Relaxed crystal structures

Ce3AlC (Pm-3m), relaxed in r2SCAN:
{"group": "Pm-3m", "cell": {"a": 4.986}, "sites": [["Ce", "3c", 0, 0.5, 0.5], ["Al", "1a", 0, 0, 0], ["C", "1b", 0.5, 0.5, 0.5]]}

Ce3GaN (Pm-3m), relaxed in r2SCAN:
{"group": "Pm-3m", "cell": {"a": 4.878}, "sites": [["Ce", "3c", 0, 0.5, 0.5], ["Ga", "1a", 0, 0, 0], ["N", "1b", 0.5, 0.5, 0.5]]}

Ce3GaC (Pm-3m), relaxed in r2SCAN:
{"group": "Pm-3m", "cell": {"a": 4.956}, "sites": [["Ce", "3c", 0, 0.5, 0.5], ["Ga", "1a", 0, 0, 0], ["C", "1b", 0.5, 0.5, 0.5]]}

La3GaN (I4/mcm), no spin, relaxed in r2SCAN:
{"group": "I4/mcm", "cell": {"a": 7.156, "c": 10.15}, "sites": [["La", "4a", 0, 0, 0.25], ["La", "8h", 0.2693, 0.7693, 0], ["Ga", "4b", 0, 0.5, 0.25], ["N", "4c", 0, 0, 0]]}
